Relaxed surfaces of IrSiNa (P4/nmm)

Miller indices refer to the conventional cell with roughly a = 4.1 Å, c = 6.8 Å. A slab's termination, or an adsorbate's site, needn't be the most stable one. Unless it was free, the lattice is the bulk crystal's, which may come from another functional.

A (001) slab (4 Ir, 4 Na and 4 Si atoms), relaxed in r2SCAN:
12
Lattice="4.0734 0 0 0 4.0734 0 0 0 26.4802" pbc="T T F"
Na 3.055 3.055 7.445
Si 1.018 1.018 8.582
Ir 3.055 1.018 9.813
Ir 1.018 3.055 9.813
Si 3.055 3.055 11.051
Na 1.018 1.018 12.208
Na 3.055 3.055 14.273
Si 1.018 1.018 15.429
Ir 3.055 1.018 16.667
Ir 1.018 3.055 16.667
Si 3.055 3.055 17.898
Na 1.018 1.018 19.035

A (111) slab (10 Ir, 10 Na and 10 Si atoms), relaxed in r2SCAN:
30
Lattice="5.7607 0 0 2.8803 7.4424 0 0 0 27.1441" pbc="T T F"
Na 2.88 1.639 7.485
Si 5.761 0.514 7.621
Na 5.761 3.679 8.422
Ir 4.429 6.463 8.411
Ir 7.092 6.463 8.411
Si 2.88 4.762 9.032
Si 5.761 7.042 10.257
Na 5.761 0.565 10.625
Ir 4.312 5.218 10.925
Ir 7.209 5.218 10.925
Na 2.88 2.501 11.251
Si 5.761 3.539 11.747
Si 2.88 5.789 12.735
Na 5.761 6.869 13.211
Ir 4.328 4.098 13.572
Ir 7.193 4.098 13.572
Na 5.761 1.327 13.933
Si 2.88 2.408 14.409
Si 5.761 4.657 15.397
Na 2.88 5.695 15.893
Ir 1.449 2.979 16.219
Ir 4.312 2.979 16.219
Na 2.88 0.19 16.519
Si 5.761 1.155 16.887
Si 2.88 3.434 18.112
Ir 1.331 1.734 18.733
Ir 4.429 1.734 18.733
Na 5.761 4.517 18.722
Si 2.88 0.24 19.523
Na 2.88 6.557 19.659

A (100) slab (8 Ir, 8 Na and 8 Si atoms), relaxed in r2SCAN:
24
Lattice="4.0734 0 0 0 6.8624 0 0 0 29.0769" pbc="T T F"
Na 3.055 4.666 7.106
Si 3.055 1.226 7.403
Ir 1.018 0.156 7.559
Si 1.018 5.624 9.445
Ir 3.055 0.022 9.479
Na 1.018 2.466 9.454
Ir 1.018 0.005 11.491
Si 3.055 1.254 11.506
Na 3.055 4.469 11.478
Na 1.018 2.404 13.519
Si 1.018 5.626 13.518
Ir 3.055 6.86 13.528
Ir 1.018 0.003 15.549
Si 3.055 1.237 15.559
Na 3.055 4.459 15.558
Na 1.018 2.393 17.599
Si 1.018 5.608 17.57
Ir 3.055 6.858 17.586
Si 3.055 1.238 19.632
Na 3.055 4.397 19.623
Ir 1.018 6.84 19.598
Ir 3.055 6.707 21.518
Si 1.018 5.637 21.674
Na 1.018 2.196 21.971

A (201) slab (12 Ir, 12 Na and 12 Si atoms), relaxed in r2SCAN:
36
Lattice="4.0734 0 0 0 14.3166 0 0 0 27.2374" pbc="T T F"
Si 3.055 5.536 7.053
Ir 1.018 5.826 7.828
Na 3.055 8.311 8.198
Na 1.018 3.156 8.752
Si 3.055 11.226 9.499
Ir 3.055 5.382 9.66
Ir 1.018 12.198 9.98
Si 1.018 6.493 10.088
Na 3.055 0.139 10.26
Si 3.055 3.446 11.072
Na 1.018 9.45 11.114
Ir 1.018 4.594 11.516
Ir 3.055 11.729 11.861
Si 1.018 12.921 12.21
Na 3.055 6.901 12.354
Na 1.018 1.682 12.761
Ir 3.055 3.952 13.431
Si 3.055 9.955 13.419
Si 1.018 5.146 13.819
Ir 1.018 11.149 13.806
Na 3.055 13.419 14.477
Na 1.018 8.2 14.884
Si 3.055 2.18 15.027
Ir 1.018 3.372 15.377
Ir 3.055 10.507 15.721
Na 3.055 5.651 16.123
Si 1.018 11.654 16.166
Na 1.018 0.645 16.978
Si 3.055 8.608 17.149
Ir 3.055 2.902 17.258
Ir 1.018 9.718 17.578
Si 1.018 3.875 17.738
Na 3.055 11.945 18.485
Na 1.018 6.79 19.04
Ir 3.055 9.275 19.41
Si 1.018 9.565 20.184

A (302) slab (18 Ir, 18 Na and 18 Si atoms), relaxed in r2SCAN:
54
Lattice="4.0734 0 0 0 22.1406 0 0 0 27.7224" pbc="T T F"
Si 3.055 5.226 7.118
Ir 1.018 5.444 7.916
Na 3.055 7.878 8.538
Si 3.055 19.229 8.474
Na 1.018 2.702 8.58
Ir 1.018 19.463 9.265
Ir 3.055 4.823 9.697
Na 3.055 21.803 9.934
Si 3.055 10.641 10.122
Na 1.018 16.748 10.067
Si 1.018 5.887 10.231
Ir 1.018 11.559 10.704
Si 3.055 2.763 10.919
Ir 3.055 18.896 11.076
Na 3.055 13.746 11.261
Ir 1.018 3.863 11.473
Na 1.018 8.71 11.548
Si 1.018 19.961 11.566
Si 3.055 16.919 12.402
Na 1.018 0.865 12.455
Na 3.055 6.069 12.53
Ir 3.055 10.882 12.526
Ir 1.018 18.034 12.938
Si 1.018 12.036 13.001
Ir 3.055 3.038 13.317
Si 1.018 4.186 13.822
Na 3.055 20.259 13.85
Si 3.055 8.961 13.901
Na 1.018 15.029 13.873
Ir 1.018 10.109 14.405
Si 3.055 1.112 14.722
Ir 3.055 17.254 14.784
Ir 1.018 2.266 15.197
Na 1.018 7.079 15.192
Na 3.055 12.283 15.267
Si 1.018 18.37 15.32
Na 3.055 4.438 16.174
Ir 3.055 9.285 16.249
Si 3.055 15.327 16.157
Na 1.018 21.543 16.461
Ir 1.018 16.392 16.647
Si 1.018 10.385 16.804
Ir 3.055 1.589 17.019
Si 3.055 7.261 17.491
Si 1.018 2.506 17.601
Na 3.055 18.54 17.656
Na 1.018 13.486 17.789
Ir 1.018 8.324 18.026
Ir 3.055 15.825 18.458
Na 3.055 10.445 19.142
Na 1.018 5.27 19.185
Si 1.018 16.059 19.248
Ir 3.055 7.703 19.806
Si 1.018 7.921 20.604

A (311) slab (18 Ir, 18 Na and 18 Si atoms), relaxed in r2SCAN:
54
Lattice="7.9803 0 0 -1.7428 11.2703 0 0 0 26.595" pbc="T T F"
Na -1.27 8.794 7.218
Ir 3.716 8.474 7.868
Na 4.315 5.622 8.039
Si 1.645 7.43 8.02
Si 0.495 0.334 8.525
Na 1.664 10.357 8.815
Ir 1.474 5.296 8.93
Ir 4.76 10.57 8.956
Si -0.061 3.651 9.06
Na 2.632 2.335 9.697
Si 4.843 8.396 9.87
Ir 7.522 1.693 10.127
Ir 2.667 7.448 10.184
Na -0.5 6.893 10.299
Si 5.377 0.716 10.499
Si 2.639 5.215 10.943
Na -1.214 10.225 11.298
Ir 0.578 4.072 11.354
Na 5.462 3.634 11.49
Ir 3.642 9.794 11.459
Si 1.553 8.745 11.806
Si 0.555 1.876 12.282
Na 4.674 6.996 12.52
Ir 1.578 6.495 12.64
Ir 6.414 0.868 12.685
Na 3.321 0.393 12.854
Si -0.512 5.421 13.008
Si 4.67 9.945 13.587
Na 2.58 3.702 13.741
Ir 7.467 3.228 13.91
Ir 2.58 8.871 13.955
Na -0.515 8.37 14.075
Si 5.346 2.219 14.313
Si 2.605 6.62 14.789
Na 0.439 0.461 15.105
Ir 0.516 5.571 15.136
Ir 5.323 0.024 15.241
Na 5.372 5.141 15.297
Si 1.519 10.15 15.652
Si 0.524 3.38 16.096
Na 4.659 8.473 16.296
Ir 1.491 7.917 16.411
Ir 6.36 2.402 16.468
Si -0.685 6.97 16.725
Na 3.269 1.76 16.898
Si 5.962 0.444 17.535
Ir -0.602 4.795 17.639
Ir 2.685 10.069 17.665
Na 2.494 5.008 17.78
Si 5.406 3.761 18.07
Si 2.513 7.935 18.575
Na -0.157 9.744 18.556
Ir 0.443 6.891 18.727
Na 5.428 6.571 19.377

A (101) slab (8 Ir, 8 Na and 8 Si atoms), relaxed in r2SCAN:
24
Lattice="4.0734 0 0 0 7.9803 0 0 0 28.3397" pbc="T T F"
Si 3.055 3.721 7.48
Ir 1.018 4.388 8.232
Na 1.018 1.471 8.46
Na 3.055 6.422 9.265
Ir 3.055 3.366 9.869
Si 1.018 4.425 10.583
Si 3.055 1.199 10.87
Ir 1.018 2.245 11.538
Na 1.018 7.15 12.092
Na 3.055 4.33 12.828
Ir 3.055 1.206 13.277
Si 1.018 2.274 13.91
Si 3.055 7.113 14.43
Ir 1.018 0.2 15.063
Na 1.018 5.057 15.512
Na 3.055 2.237 16.248
Ir 3.055 7.141 16.802
Si 1.018 0.208 17.47
Si 3.055 4.961 17.756
Ir 1.018 6.021 18.47
Na 1.018 2.964 19.074
Na 3.055 7.916 19.88
Ir 3.055 4.999 20.107
Si 1.018 5.666 20.859

A (203) slab (14 Ir, 14 Na and 14 Si atoms), relaxed in r2SCAN:
42
Lattice="4.0734 0 0 0 18.3768 0 0 0 27.1093" pbc="T T F"
Si 3.055 2.995 7.527
Na 1.018 0.093 8.271
Ir 1.018 2.95 8.351
Si 3.055 10.873 9.03
Na 1.018 8.011 9.679
Na 3.055 4.891 9.849
Ir 3.055 1.857 9.89
Ir 1.018 10.819 9.852
Si 3.055 17.949 10.504
Si 1.018 2.72 10.701
Na 1.018 15.783 11.135
Na 3.055 12.731 11.331
Ir 1.018 0.447 11.374
Ir 3.055 9.664 11.359
Si 3.055 7.358 11.933
Si 1.018 10.5 12.19
Na 1.018 5.12 12.685
Ir 1.018 8.221 12.818
Ir 3.055 17.447 12.842
Na 3.055 2.188 12.936
Si 3.055 15.137 13.395
Si 1.018 18.324 13.714
Na 1.018 12.896 14.173
Ir 3.055 6.863 14.291
Ir 1.018 16.014 14.267
Na 3.055 9.963 14.424
Si 3.055 4.584 14.919
Si 1.018 7.726 15.176
Ir 3.055 14.636 15.735
Na 1.018 2.353 15.778
Ir 1.018 5.42 15.75
Na 3.055 17.678 15.975
Si 3.055 12.364 16.408
Si 1.018 15.511 16.605
Ir 1.018 13.226 17.219
Ir 3.055 4.264 17.257
Na 1.018 10.192 17.261
Na 3.055 7.073 17.431
Si 1.018 4.21 18.079
Ir 3.055 12.134 18.758
Na 3.055 14.99 18.838
Si 1.018 12.089 19.583

A (301) slab (16 Ir, 16 Na and 16 Si atoms), relaxed in r2SCAN:
48
Lattice="4.0734 0 0 0 20.9864 0 0 0 25.2889" pbc="T T F"
Si 3.055 5.8 7.106
Na 1.018 18.346 7.341
Ir 1.018 6.185 7.848
Na 3.055 8.686 7.911
Ir 3.055 20.188 8.389
Si 1.018 0.291 8.487
Na 1.018 3.497 8.89
Si 3.055 11.748 8.854
Ir 1.018 12.781 9.226
Na 3.055 15.091 9.311
Ir 3.055 5.966 9.71
Si 3.055 18.378 9.899
Si 1.018 7.099 10.017
Ir 1.018 19.606 10.218
Na 1.018 10.143 10.64
Na 3.055 1.051 10.728
Ir 3.055 12.489 11.139
Si 3.055 4.222 11.317
Si 1.018 13.722 11.37
Ir 1.018 5.396 11.666
Na 1.018 16.83 11.709
Ir 3.055 19.177 12.165
Na 3.055 7.712 12.255
Si 1.018 20.422 12.431
Si 3.055 10.866 12.858
Na 1.018 2.589 13.034
Ir 1.018 12.111 13.124
Ir 3.055 4.905 13.623
Na 3.055 14.458 13.58
Si 3.055 17.566 13.919
Si 1.018 6.079 13.972
Ir 1.018 18.799 14.15
Na 3.055 0.159 14.649
Na 1.018 9.25 14.561
Ir 3.055 11.682 15.071
Si 3.055 3.202 15.272
Si 1.018 12.91 15.39
Ir 1.018 4.335 15.579
Na 1.018 16.197 15.978
Ir 3.055 18.507 16.063
Na 3.055 6.804 16.399
Si 1.018 19.54 16.435
Si 3.055 10.01 16.801
Ir 1.018 11.1 16.9
Na 1.018 1.616 17.378
Ir 3.055 4.116 17.441
Na 3.055 12.942 17.947
Si 1.018 4.501 18.183

A (302) slab (18 Ir, 18 Na and 18 Si atoms), relaxed in r2SCAN:
54
Lattice="4.0734 0 0 0 22.1406 0 0 0 26.4598" pbc="T T F"
Si 3.055 5.068 7.181
Na 1.018 11.019 7.346
Ir 1.018 5.275 7.979
Si 3.055 19.195 8.538
Na 1.018 2.556 8.733
Na 3.055 7.619 8.722
Ir 3.055 12.603 8.743
Si 1.018 13.639 9.031
Ir 1.018 19.438 9.332
Ir 3.055 4.688 9.777
Si 3.055 10.546 9.891
Na 1.018 16.63 9.927
Na 3.055 21.754 10.031
Si 1.018 5.747 10.289
Ir 1.018 11.688 10.451
Si 3.055 2.681 11.068
Ir 3.055 18.876 11.137
Na 1.018 8.714 11.379
Na 3.055 13.948 11.376
Ir 1.018 3.786 11.61
Si 1.018 19.945 11.629
Ir 3.055 10.897 12.276
Si 3.055 16.917 12.469
Na 1.018 0.814 12.567
Na 3.055 5.994 12.573
Si 1.018 12.043 12.787
Ir 1.018 18.024 13.003
Ir 3.055 3.003 13.457
Si 3.055 8.985 13.673
Na 1.018 15.033 13.887
Na 3.055 20.214 13.893
Si 1.018 4.111 13.991
Ir 1.018 10.131 14.183
Si 3.055 1.083 14.83
Ir 3.055 17.241 14.849
Na 1.018 7.079 15.084
Na 3.055 12.314 15.08
Ir 1.018 2.152 15.323
Si 1.018 18.346 15.392
Ir 3.055 9.34 16.009
Si 3.055 15.28 16.171
Na 1.018 21.414 16.429
Na 3.055 4.397 16.533
Si 1.018 10.481 16.569
Ir 1.018 16.339 16.683
Ir 3.055 1.59 17.128
Si 3.055 7.389 17.429
Ir 1.018 8.424 17.716
Na 1.018 13.408 17.738
Na 3.055 18.472 17.727
Si 1.018 1.832 17.922
Ir 3.055 15.753 18.481
Na 3.055 10.008 19.113
Si 1.018 15.96 19.279

A (223) slab (18 Ir, 18 Na and 18 Si atoms), relaxed in r2SCAN:
54
Lattice="5.7607 0 0 2.8803 16.2185 0 0 0 25.6923" pbc="T T F"
Si 5.761 0.26 7.634
Na 2.88 1.385 7.65
Na 5.761 12.246 7.727
Ir 4.427 14.888 8.204
Ir 7.094 14.888 8.204
Si 2.88 13.122 8.535
Si 2.88 7.482 8.771
Na 5.761 3.169 8.917
Na 5.761 8.558 9.011
Ir 1.34 5.885 9.333
Ir 4.421 5.885 9.333
Si 2.88 4.112 9.682
Si 5.761 15.117 10.126
Na 2.88 10.441 10.201
Ir 4.312 13.205 10.462
Ir 7.209 13.205 10.462
Na 2.88 15.99 10.62
Si 5.761 11.392 10.939
Si 5.761 6.151 11.245
Na 2.88 1.559 11.5
Ir 1.451 4.261 11.621
Ir 4.309 4.261 11.621
Na 2.88 7.049 11.752
Si 5.761 2.483 12.184
Si 2.88 13.431 12.353
Na 5.761 8.846 12.681
Ir 4.33 11.615 12.846
Ir 7.191 11.615 12.846
Na 5.761 14.383 13.011
Si 2.88 9.799 13.339
Si 2.88 4.528 13.508
Na 2.88 16.181 13.94
Ir 1.429 2.749 14.071
Ir 4.332 2.749 14.071
Na 5.761 5.451 14.192
Si 2.88 0.86 14.447
Si 5.761 11.838 14.753
Na 2.88 7.239 15.072
Ir 4.312 10.024 15.23
Ir 7.209 10.024 15.23
Na 2.88 12.788 15.491
Si 5.761 8.113 15.567
Si 5.761 2.899 16.011
Ir 1.541 1.126 16.359
Ir 4.22 1.126 16.359
Na 5.761 14.671 16.682
Na 2.88 3.842 16.775
Si 2.88 15.748 16.922
Si 2.88 10.107 17.157
Ir 4.427 8.341 17.488
Ir 7.094 8.341 17.488
Na 5.761 5.626 18.042
Na 5.761 10.983 17.966
Si 2.88 6.751 18.058
